Relaxed surfaces of CeCmO4 (P4/mmm)

Miller indices refer to the conventional cell with roughly a = 3.8 Å, c = 5.4 Å. A slab's termination, or an adsorbate's site, needn't be the most stable one. Unless it was free, the lattice is the bulk crystal's, which may come from another functional.

A (101) slab (Ce6Cm6O24), relaxed in r2SCAN:
36
Lattice="6.6295 0 0 0 7.6602 0 0 0 23.4029" pbc="T T F"
O 4.404 0.029 6.566
O 1.09 1.917 6.574
O 4.403 3.858 6.568
O 1.093 5.748 6.575
Ce 2.198 0.01 7.332
Cm 5.508 1.92 7.349
Ce 2.198 3.84 7.331
Cm 5.509 5.75 7.349
O 3.31 1.926 8.126
O 6.609 3.821 8.108
O 3.311 5.757 8.129
O 6.609 7.65 8.108
O 2.202 0.01 9.647
O 2.202 3.838 9.646
O 5.503 1.912 9.667
O 5.504 5.742 9.67
Ce 6.616 3.831 10.449
Ce 6.616 0.001 10.45
Cm 3.301 1.916 10.451
Cm 3.3 5.746 10.451
O 1.097 1.92 11.234
O 1.101 5.751 11.233
O 4.398 3.821 11.256
O 4.399 7.655 11.256
O 6.623 0.01 12.795
O 3.289 1.905 12.778
O 6.623 3.843 12.791
O 3.292 5.735 12.775
Cm 1.094 1.912 13.552
Ce 4.407 3.824 13.57
Cm 1.094 5.741 13.552
Ce 4.404 7.651 13.571
O 5.516 1.916 14.325
O 2.197 3.803 14.335
O 5.51 5.742 14.328
O 2.201 7.63 14.337

A (101) slab with H added as an adsorbate (Ce6Cm6HO24), relaxed in r2SCAN with the first 12 atoms held:
37
Lattice="6.6295 0 0 0 7.6602 0 0 0 23.4029" pbc="T T F"
O 4.404 0.029 6.566
O 1.09 1.917 6.574
O 4.403 3.858 6.568
O 1.093 5.748 6.575
Ce 2.198 0.01 7.332
Cm 5.508 1.92 7.349
Ce 2.198 3.84 7.331
Cm 5.509 5.75 7.349
O 3.31 1.926 8.126
O 6.609 3.821 8.108
O 3.311 5.757 8.129
O 6.609 7.65 8.108
O 2.163 3.839 9.686
O 5.455 1.804 9.772
O 5.458 5.851 9.773
O 2.347 0.005 10.01
Ce 6.611 3.832 10.348
Ce 6.614 0 10.374
Cm 3.295 2.109 10.52
Cm 3.296 5.564 10.522
O 0.952 2.024 11.285
O 0.955 5.644 11.287
O 2.717 0.009 11.46
O 4.583 3.83 11.591
O 6.104 0.003 12.617
O 3.152 2.103 13.257
O 6.616 3.836 13.255
O 3.152 5.561 13.255
Cm 0.875 1.731 13.51
Cm 0.876 5.941 13.511
Ce 4.348 3.834 13.792
Ce 4.313 0.007 13.994
O 0.718 3.838 14.562
O 5.353 1.702 14.663
O 5.354 5.971 14.662
O 1.924 0.004 14.922
H 1.635 0.003 15.839

A (101) slab (Ce6Cm6O24), relaxed in r2SCAN with the first 12 atoms held:
36
Lattice="6.6295 0 0 0 7.6602 0 0 0 23.4029" pbc="T T F"
O 4.404 0.029 6.566
O 1.09 1.917 6.574
O 4.403 3.858 6.568
O 1.093 5.748 6.575
Ce 2.198 0.01 7.332
Cm 5.508 1.92 7.349
Ce 2.198 3.84 7.331
Cm 5.509 5.75 7.349
O 3.31 1.926 8.126
O 6.609 3.821 8.108
O 3.311 5.757 8.129
O 6.609 7.65 8.108
O 5.445 1.798 9.718
O 2.177 3.837 9.665
O 5.448 5.858 9.72
O 2.333 0.001 9.902
Ce 6.614 3.83 10.41
Ce 6.628 7.658 10.438
Cm 3.3 2.12 10.592
Cm 3.301 5.55 10.593
O 2.689 0.007 11.343
O 0.939 2.001 11.265
O 0.941 5.664 11.265
O 4.625 3.83 11.498
O 6.072 0.002 12.594
O 3.143 2.175 13.082
O 3.142 5.488 13.084
O 6.624 3.836 13.185
Cm 0.876 1.698 13.565
Cm 0.877 5.971 13.566
Ce 4.384 3.833 13.807
Ce 4.188 0.007 14.013
O 0.696 3.837 14.504
O 2.061 0.003 14.552
O 5.274 1.78 14.608
O 5.278 5.896 14.607
